Relaxed crystal structures

ScIn2Se4 (R-3m), relaxed in rev-vdW-DF2:
{"group": "R-3m", "cell": {"a": 4.056, "c": 40.807}, "sites": [["Sc", "3a", 0, 0, 0], ["In", "6c", 0, 0, 0.2328], ["Se", "6c", 0, 0, 0.1316], ["Se", "6c", 0, 0, 0.2984]]}

K2La2Se3 (R-3m), relaxed in rev-vdW-DF2:
{"group": "R-3m", "cell": {"a": 4.341, "c": 45.576}, "sites": [["Se", "3a", 0, 0, 0], ["La", "6c", 0, 0, 0.295], ["Se", "6c", 0, 0, 0.409], ["K", "6c", 0, 0, 0.1205]]}

K2Y2S3 (R-3m), relaxed in rev-vdW-DF2:
{"group": "R-3m", "cell": {"a": 3.979, "c": 43.413}, "sites": [["S", "3a", 0, 0, 0], ["Y", "6c", 0, 0, 0.3696], ["S", "6c", 0, 0, 0.2622], ["K", "6c", 0, 0, 0.1188]]}

Rb2Y2S3 (R-3m), relaxed in rev-vdW-DF2:
{"group": "R-3m", "cell": {"a": 4.008, "c": 45.048}, "sites": [["S", "3a", 0, 0, 0], ["Y", "6c", 0, 0, 0.3684], ["S", "6c", 0, 0, 0.2652], ["Rb", "6c", 0, 0, 0.1176]]}

Cs2Y2S3 (R-3m), relaxed in rev-vdW-DF2:
{"group": "R-3m", "cell": {"a": 4.045, "c": 47.454}, "sites": [["S", "3a", 0, 0, 0], ["Y", "6c", 0, 0, 0.366], ["S", "6c", 0, 0, 0.2694], ["Cs", "6c", 0, 0, 0.1134]]}

Cs2Y2S3 (R-3m), relaxed in r2SCAN+rVV10:
{"group": "R-3m", "cell": {"a": 4.044, "c": 47.995}, "sites": [["S", "3a", 0, 0, 0], ["Y", "6c", 0, 0, 0.366], ["S", "6c", 0, 0, 0.27], ["Cs", "6c", 0, 0, 0.1129]]}

Cs2La2S3 (R-3m), relaxed in rev-vdW-DF2:
{"group": "R-3m", "cell": {"a": 4.254, "c": 48.281}, "sites": [["S", "3a", 0, 0, 0], ["La", "6c", 0, 0, 0.3676], ["S", "6c", 0, 0, 0.2662], ["Cs", "6c", 0, 0, 0.1144]]}

Rb2Zr2S3 (R-3m), relaxed in rev-vdW-DF2:
{"group": "R-3m", "cell": {"a": 3.838, "c": 43.904}, "sites": [["S", "3a", 0, 0, 0], ["Zr", "6c", 0, 0, 0.3634], ["S", "6c", 0, 0, 0.2688], ["Rb", "6c", 0, 0, 0.1163]]}

Cs2La2S3 (R-3m), relaxed in rev-vdW-DF2:
{"group": "R-3m", "cell": {"a": 4.262, "c": 96.368}, "sites": [["Cs", "3a", 0, 0, 0], ["Cs", "3b", 0, 0, 0.5], ["Cs", "6c", 0, 0, 0.1163], ["La", "6c", 0, 0, 0.3747], ["La", "6c", 0, 0, 0.2572], ["S", "6c", 0, 0, 0.3077], ["S", "6c", 0, 0, 0.0589], ["S", "6c", 0, 0, 0.4258]]}

Cs2La2S3 (P-3m1), relaxed in rev-vdW-DF2:
{"group": "P-3m1", "cell": {"a": 4.264, "c": 32.082}, "sites": [["La", "1a", 0, 0, 0], ["La", "1b", 0, 0, 0.5], ["La", "2d", "1/3", "2/3", 0.398], ["S", "2d", "1/3", "2/3", 0.9511], ["S", "2c", 0, 0, 0.3489], ["S", "2d", "1/3", "2/3", 0.5515], ["Cs", "2d", "1/3", "2/3", 0.1217], ["Cs", "2d", "1/3", "2/3", 0.7229]]}
